Relaxed structures: amorphous Sr39Ta31Zr30 oxide

A learned potential made each cell by melting and quenching, and DFT then relaxed it at 0 K.

A cell of the glass, with its volume free (O66Sr14Ta12Zr11), relaxed in r2SCAN+rVV10:
103
Lattice="11.4369 0 0 0 11.4369 0 0 0 11.4369" pbc="T T T"
Sr 10.967 2.197 0.197
O 10.915 5.07 0.226
Zr 5.717 3.054 0.252
O 7.141 4.704 0.326
O 4.589 4.848 0.271
O 8.983 7.326 0.506
Ta 9.05 5.153 0.58
O 8.584 0.465 0.806
O 1.808 2.728 0.845
O 4.226 1.664 0.945
O 10.266 9.662 0.924
Sr 2.196 5.207 0.954
O 9.174 3.401 1.424
Zr 5.706 6.065 1.38
O 3.756 7.148 1.371
Zr 0.918 10.001 1.478
O 0.215 7.645 1.916
Sr 6.829 9.993 1.878
O 6.682 2.316 2.032
O 1.752 0.344 2.358
O 9.075 5.878 2.4
Zr 9.771 7.942 2.382
O 10.473 1.481 2.533
Ta 8.604 1.673 2.501
Ta 2.678 2.085 2.579
O 3.66 3.838 2.685
O 6.276 4.917 2.919
O 5.78 7.57 2.928
Ta 3.975 8.269 2.885
O 2.065 9.056 2.895
O 4.689 9.998 2.931
O 1.284 5.577 3.28
Sr 10.672 4.094 3.391
O 8.013 0.103 3.496
Zr 5.446 3.211 3.616
O 8.255 8.759 3.587
O 10.739 9.717 3.573
O 4.12 1.525 3.672
Zr 1.042 7.38 3.831
O 1.443 2.73 3.854
O 8.73 2.647 4.21
O 10.444 6.976 4.359
O 3.236 7.449 4.428
Sr 0.563 0.546 4.459
Sr 7.308 6.427 4.489
Ta 9.167 10.037 4.814
Sr 5.269 11.329 4.87
Sr 2.685 4.709 5.042
O 6.309 2.104 5.181
O 4.881 4.184 5.285
O 9.899 0.278 5.373
Zr 8.123 1.336 5.775
O 7.611 10.707 5.881
O 1.083 7.109 6.032
O 10.121 9.172 6.244
O 3.306 11.196 6.171
O 6.971 5.025 6.442
Zr 10.36 7.119 6.454
Sr 2.737 8.954 6.476
O 8.357 7.21 6.662
O 0.722 1.306 6.859
Zr 5.739 3.416 6.951
O 9.691 5.138 7.126
O 3.71 2.541 7.317
O 3.45 6.894 7.337
O 9.211 1.967 7.371
O 1.769 4.55 7.355
Zr 2.465 0.829 7.589
O 6.675 1.581 7.579
Ta 8.025 5.682 7.891
Sr 10.523 11.067 7.875
Sr 11.14 3.307 7.988
Ta 1.76 6.447 7.971
O 4.732 4.712 8.264
O 11.29 6.8 8.254
O 1.54 10.457 8.301
O 7.313 3.928 8.58
Ta 3.161 3.799 8.752
O 6.927 7.227 8.781
Ta 8.083 2.154 9.039
O 1.939 8.085 9.045
O 8.419 0.199 9.323
O 1.756 2.424 9.317
Sr 5.951 11.086 9.323
O 3.512 0.241 9.389
O 2.375 5.432 9.638
Sr 4.594 6.845 9.656
O 9.433 8.954 9.75
O 4.236 9.271 9.836
O 9.555 2.935 9.862
O 8.79 5.996 9.908
Ta 2.462 9.816 9.917
O 4.181 2.905 10.117
O 10.809 0.073 10.348
Ta 7.886 7.823 10.335
O 6.691 1.895 10.403
Sr 11.228 7.41 10.61
Zr 2.858 1.508 10.93
O 7.389 9.708 10.942
Ta 9.266 10.677 10.924
O 1.896 11.168 11.321
O 6.354 7.413 11.435
O 1.627 8.819 11.426

A cell of the glass, with its volume free (O61Sr14Ta10Zr11), relaxed in r2SCAN+rVV10:
96
Lattice="11.3178 0 0 0 11.3178 0 0 0 11.3178" pbc="T T T"
O 7.22 0.761 0.127
Sr 3.526 7.602 0.2
Sr 10.701 8.712 0.311
Sr 9.836 4.656 0.479
Zr 6.851 6.281 0.594
O 3.46 3.889 0.715
O 10.973 11.262 0.669
Sr 5.867 2.847 0.776
Ta 9.002 0.453 0.896
O 3.191 11.136 1.037
O 7.504 4.554 1.245
O 8.758 9.96 1.311
Sr 6.217 10.066 1.275
O 0.385 3.749 1.679
Sr 1.311 1.459 1.814
O 2.31 6.37 1.76
O 1.373 9.003 1.871
O 5.052 5.913 1.972
O 6.893 7.813 1.951
O 10.637 7.062 2.151
O 4.439 8.82 2.258
O 8.279 1.091 2.512
Zr 3.335 4.886 2.592
O 5.458 0.838 2.671
Zr 2.88 9.885 2.77
Zr 1.006 7.25 3.07
O 2.5 3.033 3.35
Zr 5.515 7.35 3.425
Sr 8.856 8.2 3.375
O 4.994 3.417 3.493
Zr 0.273 3.869 3.567
O 2.735 0.371 3.751
Ta 6.89 0.626 3.944
O 11.186 1.842 3.882
O 1.514 5.4 3.981
Ta 4.019 1.872 4.089
O 9.629 3.992 4.067
O 7.337 10.186 4.08
O 2.364 8.559 4.311
O 3.985 6.207 4.434
O 7.106 6.837 4.531
Sr 7.064 4.386 4.638
O 10.997 7.681 4.767
O 7.857 2 4.872
O 5.02 8.619 5.048
O 5.43 0.98 5.21
Ta 9.73 2.325 5.212
Sr 1.221 0.759 5.771
O 3.232 2.226 5.762
Ta 3.501 7.753 5.8
O 10.08 0.634 5.896
O 0.207 3.235 6.052
Sr 2.792 4.578 6.11
O 1.822 6.836 6.393
Ta 0.043 7.751 6.571
Sr 6.795 8.04 6.67
O 0.595 9.628 6.749
O 9.006 3.347 6.776
O 6.053 3.761 6.861
O 4.495 6.694 7.115
O 9.563 8.128 7.092
O 3.215 9.151 7.115
Sr 4.745 1.813 7.562
O 11.109 5.879 7.659
Sr 9.715 10.52 7.661
Zr 10.714 3.711 7.909
O 7.051 5.903 8.043
O 7.353 10.007 8.246
Zr 7.43 3.756 8.26
O 2.653 0.218 8.355
O 3.695 3.996 8.427
Ta 1.92 9.771 8.372
O 10.825 1.752 8.52
O 7.068 1.592 8.564
O 0.951 7.972 8.62
Zr 5.112 5.598 8.801
Sr 9.044 6.729 8.996
O 1.001 4.124 9.238
O 9.264 4.324 9.201
Ta 1.097 6.132 9.226
O 0.28 10.533 9.378
Ta 7.17 0.027 9.532
O 6.158 4.106 9.814
O 2.875 5.946 9.835
O 2.796 9.432 10.013
O 9.077 11.166 10.033
Ta 11.144 0.933 10.197
O 4.194 1.951 10.161
Zr 2.834 3.47 10.191
O 5.414 10.739 10.181
Zr 3.486 0.096 10.436
O 5.508 6.798 10.386
O 1.567 1.635 10.609
O 0.009 6.423 10.624
O 9.903 2.038 11.244
O 8.568 6.92 11.223

A cell of the glass, with its volume free (O64Sr14Ta12Zr10), relaxed in r2SCAN+rVV10:
100
Lattice="11.4977 0 0 0 11.4977 0 0 0 11.4977" pbc="T T T"
O 1.472 11.446 0.083
Sr 10.538 5.472 0.231
O 1.178 4.109 0.269
O 5.652 7.962 0.388
Zr 7.332 3.214 0.541
O 8.382 1.184 0.681
O 10.888 1.779 0.837
Zr 6.532 0.16 0.902
Sr 8.182 8.379 0.859
Sr 4.093 2.961 1.14
O 5.985 4.567 1.244
Ta 2.198 5.751 1.211
O 4.57 11.212 1.336
Zr 4.131 9.111 1.357
O 1.92 1.864 1.643
O 3.184 7.312 1.616
O 6.29 1.948 2.01
O 7.436 10.401 2.049
O 0.649 6.24 2.12
O 2.252 9.707 2.062
Ta 1.498 11.453 2.143
O 8.306 3.585 2.407
O 3.079 4.7 2.56
O 11.298 11.095 2.622
O 7.395 7.424 2.95
Sr 9.797 1.458 3.051
O 4.953 8.814 3.161
Sr 4.82 0.507 3.749
Ta 6.885 3.268 3.666
Sr 1.784 7.873 3.657
O 2.395 0.481 3.763
Ta 5.754 7.156 3.773
O 4.943 2.942 3.859
O 6.01 5.164 3.911
Sr 7.854 9.697 4.338
O 7.343 1.465 4.396
O 3.836 6.536 4.411
Ta 3.958 4.516 4.508
O 0.027 1.948 4.674
O 9.747 8.365 4.926
O 2.581 3.299 4.988
O 7.756 3.667 5.312
O 5.895 10.591 5.286
Ta 1.646 1.525 5.366
O 6.353 7.631 5.439
Sr 8.185 5.971 5.824
O 1.017 8.137 5.884
O 3.928 0.909 6.14
O 1.227 11.256 6.127
O 4.504 4.738 6.268
O 3.552 9.578 6.296
O 9.177 0.352 6.397
Zr 7.886 1.768 6.444
O 10.632 6.081 6.462
Ta 10.65 7.939 6.45
Ta 4.899 10.891 6.768
Sr 4.415 7.215 6.892
O 1.383 2.227 7.146
Zr 1.732 9.554 7.175
O 6.69 0.234 7.468
O 9.171 3.044 7.593
O 9 7.924 7.59
Sr 0.061 4.235 7.711
Sr 11.211 0.602 7.812
Sr 3.642 3.002 7.762
O 11.169 9.385 7.787
O 5.462 9.395 8
O 6.631 2.689 8.17
O 7.577 5.568 8.178
Sr 8.561 10.211 8.386
O 2.292 4.954 8.458
O 2.375 8.029 8.512
O 4.51 0.555 8.791
O 1.794 10.848 8.873
Ta 8.207 3.993 8.974
Ta 6.344 1.086 9.27
O 9.818 5.14 9.318
O 8.316 1.084 9.403
Zr 8.778 6.99 9.409
O 4.91 6.896 9.47
Zr 2.789 6.369 9.638
O 11.348 2.074 9.873
O 7.514 8.537 9.864
Zr 5.546 8.862 9.878
O 6.629 4.21 10.242
Zr 3.026 11.457 10.207
O 10.202 11.013 10.304
Sr 0.487 9.116 10.399
O 6.43 10.879 10.427
O 2.778 2.026 10.486
O 8.965 3.262 10.745
O 10.096 7.704 10.711
Ta 9.752 1.247 10.803
O 3.768 9.617 10.769
O 5.948 1.892 10.977
O 1.387 6.7 11.019
Zr 5.829 5.867 11.209
O 7.875 6.212 11.235
O 3.718 5.283 11.287
Ta 1.098 2.278 11.438

A cell of the glass, with its volume free (O61Sr14Ta10Zr11), relaxed in r2SCAN+rVV10:
96
Lattice="11.2176 0 0 0 11.2176 0 0 0 11.2176" pbc="T T T"
O 6.635 10.667 0.04
O 10.144 3.251 0.408
Sr 0.612 5.081 0.357
O 7.764 8.237 0.772
O 9.833 6.473 1.029
Sr 6.793 1.731 1.123
O 3.689 5.335 1.098
O 1.209 2.634 1.445
O 2.088 8.037 1.482
Zr 6.074 9.358 1.464
O 1.78 11.026 1.569
Ta 5.706 5.552 1.783
O 5.011 7.528 1.941
O 5.725 3.729 1.997
Ta 8.734 7.382 2.202
Ta 10.388 2.666 2.31
Ta 3.015 6.6 2.354
O 7.428 5.898 2.529
O 4.226 9.833 2.513
Ta 2.14 1.443 2.603
O 4.016 1.574 2.57
O 8.698 2.055 2.693
O 1.527 5.615 2.731
O 9.748 8.922 2.823
O 6.502 11.116 2.773
Zr 2.153 9.51 2.989
O 7.019 8.553 3.185
O 0.049 1.198 3.329
O 10.507 4.077 3.413
O 4.625 5.768 3.526
Sr 8.772 11.091 3.845
Zr 4.861 0.038 3.873
O 3.149 7.857 3.938
O 9.526 6.656 3.996
Zr 5.329 7.879 4.09
O 2.508 0.026 4.159
O 2.038 2.648 4.158
Sr 4.452 3.447 4.225
O 0.723 9.094 4.349
Ta 10.265 8.255 4.694
Sr 1.193 4.856 4.927
Sr 8.599 4.579 4.959
O 5.18 9.643 5.152
O 5.001 1.368 5.409
Zr 0.921 1.304 5.484
O 8.92 9.201 5.459
O 6.295 6.974 5.559
O 7.845 1.065 5.891
O 10.554 0.01 5.968
O 6.31 3.847 6.013
O 10.498 2.41 6.247
O 10.602 4.806 6.444
O 10.901 7.438 6.368
O 3.628 5.501 6.524
O 1.759 2.88 6.729
Zr 5.643 5.591 6.83
O 1.9 0.336 6.945
Zr 6.176 1.905 6.977
Sr 7.109 9.042 7.013
Sr 3.597 9.855 6.967
Ta 9.298 1.004 7.133
O 8.305 6.12 7.207
Ta 10.077 6.25 7.699
O 4.716 7.733 7.845
Sr 11.204 9.577 7.764
O 5.764 0.015 7.944
Zr 0.172 3.511 7.902
O 4.577 2.697 8.015
Zr 2.645 6.553 8.041
O 2.034 8.383 8.036
O 8.917 10.637 8.042
Zr 2.829 1.753 8.196
O 7.932 2.246 8.209
O 0.918 5.519 8.347
O 10.406 1.841 8.712
O 5.877 5.575 8.772
O 9.828 4.478 9.111
O 9.988 7.513 9.077
O 6.988 8.14 9.318
O 3.165 11.191 9.277
O 1.68 2.819 9.393
Ta 5.312 7.393 9.662
O 3.409 6.493 9.847
Zr 5.164 11.107 9.883
Ta 8.881 2.765 9.952
O 0.079 10.123 10.07
Sr 4.771 3.97 10.279
Sr 8.222 6.109 10.287
Sr 8.914 9.778 10.353
Sr 2.142 9.119 10.515
O 5.006 1.619 10.643
O 7.402 3.626 10.62
O 4.709 8.997 10.642
Sr 0.471 1.041 10.753
O 8.858 1.136 10.83
O 5.947 6.14 11.179

A cell of the glass, with its volume free (O66Sr14Ta12Zr11), relaxed in r2SCAN+rVV10:
103
Lattice="11.6466 0 0 0 11.6466 0 0 0 11.6466" pbc="T T T"
O 8.168 1.29 0.124
O 9.077 9.798 0.065
O 0.482 10.513 0.232
O 5.447 1.885 0.299
O 5.328 4.822 0.29
O 11.088 1.415 0.526
Ta 1.613 6.683 0.479
Zr 0.085 3.415 0.82
O 6.542 8.352 0.815
Ta 1.115 0.455 0.945
O 1.6 4.812 0.929
O 8.149 5.752 0.942
O 11.174 6.674 1.116
Sr 3.623 3.249 1.18
O 3.869 9.451 1.23
Ta 7.936 9.421 1.457
O 6.919 11.066 1.473
O 1.714 8.044 1.739
Ta 9.697 5.789 1.908
Sr 5.958 6.288 2.042
Sr 9.112 1.378 2.211
O 1.168 2.233 2.181
O 9.111 7.912 2.171
O 10.332 3.946 2.253
Sr 11.492 9.232 2.605
O 1.788 11.382 2.574
O 7.444 3.181 2.761
Ta 3.223 8.844 2.94
O 4.773 4.361 3.208
O 4.023 7.249 3.252
O 10.847 11.563 3.342
O 8.312 9.905 3.358
O 9.332 5.959 3.76
Ta 5.905 3.049 3.852
Zr 0.98 1.161 4.008
O 4.937 1.476 3.965
O 6.788 7.282 4.18
O 1.732 8.965 4.181
O 4.109 9.932 4.25
Zr 8.61 7.864 4.278
O 8.267 0.917 4.519
Sr 9.2 3.591 4.591
Sr 6.175 11.119 4.65
Zr 9.515 11.076 4.76
O 11.088 2.092 4.901
O 10.397 8.984 4.943
O 1.979 2.647 4.97
Sr 4.955 6.102 5.291
O 6.174 3.653 5.58
O 11.199 4.9 5.675
O 1.548 0.074 5.797
O 7.88 9.549 5.853
Zr 2.743 9.663 5.89
Sr 3.772 1.621 6.302
Zr 0.537 3.173 6.33
O 9.059 7.2 6.368
O 3.551 7.906 6.532
O 10.371 11.051 6.542
O 8.805 4.328 6.826
O 6.137 0.641 6.909
Zr 10.743 8.901 7.021
Ta 10.097 5.634 7.081
O 1.059 9.547 7.096
O 3.938 10.764 7.06
O 6.377 7.038 7.162
Ta 7.61 8.456 7.336
O 11.377 1.706 7.547
Ta 0.423 11.609 7.483
O 11.426 7.118 7.63
O 2.173 3.128 7.689
Sr 7.218 2.676 7.798
O 11.465 4.367 8.025
Zr 4.695 7.795 8.205
O 6.233 9.405 8.241
O 4.015 5.911 8.425
O 9.081 8.699 8.488
Zr 5.376 11.391 8.457
Sr 1.692 5.751 8.613
O 11.137 10.413 8.773
O 1.662 0.353 8.867
O 4.212 1.405 8.863
O 9.627 5.595 9.084
O 9.189 2.581 9.416
O 6.245 4.2 9.449
Zr 2.533 2.229 9.482
O 3.709 8.935 9.539
O 6.976 0.616 9.582
Ta 10.444 3.879 9.629
Sr 1.507 9.681 9.882
Ta 4.892 5.204 10.139
O 5.604 7.097 10.097
Sr 9.68 0.192 10.213
O 0.503 3.22 10.343
O 3.327 3.999 10.254
O 0.844 7.212 10.486
Sr 9.938 7.548 10.541
O 5.41 10.602 10.737
Zr 4.799 8.717 11.274
O 10.141 4.419 11.441
Ta 6.472 0.469 11.472
O 2.37 1.29 11.48
Sr 7.472 3.636 11.556
O 3.402 6.896 11.577

A cell of the glass, with its volume free (O66Sr14Ta12Zr11), relaxed in r2SCAN+rVV10:
103
Lattice="11.4115 0 0 0 11.4115 0 0 0 11.4115" pbc="T T T"
O 7.253 5.774 0.031
O 6.663 9.555 0.102
Sr 4.976 1.598 0.429
O 3.727 8.68 0.364
Sr 8.688 3.785 0.644
O 7.345 1.506 0.784
Ta 5.451 5.711 0.754
Sr 8.342 7.705 1.042
O 10.525 8.934 0.998
O 0.301 1.217 1.081
O 1.098 5.087 1.051
O 1.51 10.112 1.202
O 3.324 2.879 1.342
O 5.794 3.952 1.425
Ta 5.329 9.367 1.354
Ta 10.92 10.761 1.402
O 3.901 10.99 1.504
Zr 1.42 3.077 1.633
O 5.854 7.487 1.633
Sr 1.778 7.319 1.739
O 9.717 5.863 1.818
O 9.287 0.087 1.856
O 3.87 5.729 1.959
O 6.774 10.595 2.336
O 10.891 3.488 2.4
Ta 7.492 1.064 2.594
Zr 4.359 3.82 2.995
Zr 2.348 11.049 3.032
O 0.158 10.786 3.216
O 1.705 1.613 3.312
O 5.704 1.61 3.255
O 8.421 2.542 3.261
Ta 10.65 5.217 3.251
O 5.083 9.277 3.329
O 2.217 4.146 3.406
O 0.404 6.634 3.71
O 8.337 8.181 3.686
Sr 10.574 1.53 3.807
Sr 4.275 7.183 3.841
O 2.186 9.146 3.875
O 5.279 5.062 4.146
Zr 6.979 9.599 4.153
O 8.138 0.016 4.322
Sr 10.767 8.756 4.34
O 9.205 5.467 4.454
O 3.821 2.699 4.847
O 3.43 11.199 4.803
Ta 1.795 3.118 5.022
O 0.009 3.917 4.954
Zr 4.983 1.081 5.186
O 6.2 7.861 5.336
Zr 8.092 6.856 5.516
Sr 8.599 3.516 5.693
O 6.126 10.706 5.841
O 1.106 1.519 5.873
Zr 2.636 9.493 5.872
O 6.705 2.046 6.104
O 2.834 7.547 6.108
O 8.419 9.436 6.09
O 9.75 1.264 6.182
O 9.98 7.388 6.301
O 0.773 10.071 6.305
Zr 8.107 0.033 6.439
Sr 4.606 5.297 6.366
O 7.232 5.351 6.385
O 2.318 4.155 6.497
Sr 0.76 6.115 6.677
Zr 11.371 0.385 7.043
O 4.477 1.128 7.235
Zr 5.883 8.541 7.239
O 4.12 9.826 7.472
O 7.798 7.597 7.704
Ta 9.433 8.654 7.779
O 9.701 10.637 7.837
Ta 6.271 2.509 8.002
O 5.056 7.035 8.047
O 5.007 3.88 8.141
O 7.106 0.616 8.18
O 11.241 8.148 8.337
O 7.765 3.396 8.502
Ta 5.197 11.201 8.52
O 0.634 1.306 8.654
Sr 2.767 2.97 8.722
O 6.489 9.793 8.683
O 1.589 5.3 9.032
Sr 6.917 5.66 9.012
O 5.36 1.6 9.518
Sr 3.178 7.343 9.512
O 9.239 8.752 9.745
O 1.786 9.496 9.842
O 4.43 10.742 10.175
O 10.163 5.12 10.298
Zr 11.255 8.798 10.267
Sr 8.223 11.183 10.397
Ta 0.09 1.449 10.509
O 9.765 1.931 10.468
Ta 0.519 5.22 10.61
O 4.603 5.696 10.552
O 2.244 0.799 10.729
O 10.942 10.893 10.736
O 0.943 3.198 10.784
O 0.832 7.16 10.899
Ta 2.76 10.466 11.137
